Relaxed structures: I4/mmm Dy2O2Te(101) on P-3m1 MgBr2(0001)

2 cells of Dy2O2Te(101) on 4 of MgBr2(0001), with [010] along [11-20]; the film is strained by +2.1% and −1.9% in the plane and +0.0% along its normal. The learned potential PET-MAD placed the film on the substrate, for up to three pairs of terminations. DFT then relaxed up to 6 Å on each side of the interface, with the rest of the substrate held and the rest of the film rigid, and the same atoms of each slab alone.

The interface (24 Br, 24 Dy, 12 Mg, 24 O and 12 Te atoms), relaxed in r2SCAN+rVV10:
96
Lattice="3.8236 0 0 0 13.2454 0 0 0 53.76" pbc="T T F"
Br 1.914 1.105 7.386
Br 0.002 4.416 7.386
Br 1.914 7.728 7.386
Br 0.002 11.039 7.386
Mg 0 0.002 8.889
Mg 1.912 3.314 8.889
Mg 0 6.625 8.889
Mg 1.912 9.937 8.889
Br 0.003 2.209 10.384
Br 1.914 5.52 10.384
Br 0.003 8.832 10.384
Br 1.914 12.143 10.384
Br 1.912 1.104 13.644
Br 0 4.415 13.644
Br 1.912 7.726 13.644
Br 0 11.038 13.644
Mg 0 0 15.142
Mg 1.912 3.311 15.142
Mg 0 6.623 15.142
Mg 1.912 9.934 15.142
Br 0 2.208 16.639
Br 1.912 5.519 16.639
Br 0 8.83 16.639
Br 1.912 12.142 16.639
Br 3.794 4.407 19.809
Br 3.807 11.036 19.818
Br 1.867 1.1 19.87
Br 1.906 7.725 19.865
Mg 1.875 3.348 21.307
Mg 1.9 9.973 21.308
Mg 3.808 6.574 21.36
Mg 3.789 13.207 21.374
Br 3.757 2.215 22.826
Br 0.011 8.837 22.814
Br 1.888 5.494 22.851
Br 1.886 12.121 22.861
O 0.769 0.474 25.794
Dy 2.68 1.495 25.797
O 2.675 7.106 25.798
Dy 0.765 8.126 25.809
Te 0.776 3.819 26.767
Te 2.67 10.445 26.774
O 2.68 0.757 27.76
O 0.764 7.375 27.77
Dy 2.676 6.3 27.943
Dy 0.768 12.925 27.94
Dy 2.678 2.402 29.284
Dy 0.764 9.025 29.286
O 0.767 1.283 29.575
O 2.676 7.906 29.578
Te 0.759 4.915 30.491
Te 2.678 11.539 30.49
O 2.677 1.912 31.43
O 0.765 8.534 31.43
Dy 0.766 0.841 31.771
Dy 2.677 7.464 31.771
Dy 2.677 3.555 32.957
Dy 0.766 10.178 32.957
O 0.766 2.485 33.297
O 2.677 9.107 33.297
Te 0.767 6.111 34.224
Te 2.679 12.733 34.224
O 2.677 3.109 35.147
O 0.765 9.731 35.147
Dy 0.766 2.038 35.488
Dy 2.677 8.661 35.488
Dy 2.677 4.752 36.674
Dy 0.766 11.375 36.674
O 0.766 3.682 37.014
O 2.677 10.304 37.014
Te 2.679 0.685 37.941
Te 0.767 7.307 37.941
O 2.677 4.306 38.863
O 0.765 10.928 38.863
Dy 0.766 3.235 39.205
Dy 2.677 9.858 39.205
Dy 2.677 5.949 40.391
Dy 0.766 12.572 40.391
O 0.766 4.879 40.731
O 2.677 11.501 40.731
Te 2.679 1.882 41.658
Te 0.767 8.505 41.658
O 2.678 5.509 42.585
O 0.766 12.131 42.585
Dy 0.765 4.386 42.873
Dy 2.677 11.009 42.873
Dy 0.766 0.496 44.194
Dy 2.678 7.119 44.194
O 0.767 6.044 44.403
O 2.679 12.666 44.403
Te 2.678 2.968 45.374
Te 0.766 9.591 45.374
Dy 0.767 5.314 46.373
O 2.678 6.313 46.39
Dy 2.678 11.936 46.373
O 0.766 12.936 46.39

The strained slab of I4/mmm Dy2O2Te(101) alone (24 Dy, 24 O and 12 Te atoms), relaxed in r2SCAN+rVV10:
60
Lattice="3.8236 0 0 0 13.2454 0 0 0 34.56" pbc="T T F"
O 0.76 0.5 6.991
Dy 2.672 1.509 7.002
O 2.672 7.122 6.991
Dy 0.76 8.131 7.002
Te 0.761 3.831 7.972
Te 2.673 10.453 7.972
O 2.672 0.774 8.956
O 0.76 7.396 8.956
Dy 2.672 6.317 9.142
Dy 0.76 12.94 9.142
Dy 2.672 2.419 10.486
Dy 0.76 9.041 10.486
O 0.76 1.296 10.775
O 2.672 7.919 10.775
Te 0.758 4.932 11.69
Te 2.67 11.555 11.69
O 2.671 1.926 12.631
O 0.76 8.549 12.631
Dy 0.76 0.856 12.972
Dy 2.672 7.478 12.972
Dy 2.672 3.57 14.158
Dy 0.76 10.193 14.158
O 0.76 2.499 14.498
O 2.672 9.122 14.498
Te 0.762 6.125 15.425
Te 2.674 12.748 15.425
O 2.671 3.123 16.348
O 0.76 9.746 16.348
Dy 0.76 2.053 16.689
Dy 2.672 8.675 16.689
Dy 2.672 4.767 17.875
Dy 0.76 11.389 17.875
O 0.76 3.696 18.215
O 2.672 10.319 18.215
Te 2.674 0.699 19.142
Te 0.762 7.322 19.142
O 2.671 4.32 20.064
O 0.76 10.943 20.064
Dy 0.76 3.249 20.406
Dy 2.672 9.872 20.406
Dy 2.672 5.964 21.592
Dy 0.76 12.586 21.592
O 0.76 4.893 21.932
O 2.672 11.516 21.932
Te 2.674 1.896 22.859
Te 0.762 8.519 22.859
O 2.673 5.523 23.786
O 0.761 12.146 23.786
Dy 0.76 4.401 24.074
Dy 2.672 11.023 24.074
Dy 0.761 0.51 25.395
Dy 2.673 7.133 25.395
O 0.761 6.058 25.604
O 2.673 12.681 25.604
Te 2.673 2.983 26.576
Te 0.761 9.605 26.576
Dy 0.761 5.328 27.574
O 2.673 6.327 27.591
Dy 2.673 11.951 27.574
O 0.761 12.95 27.591
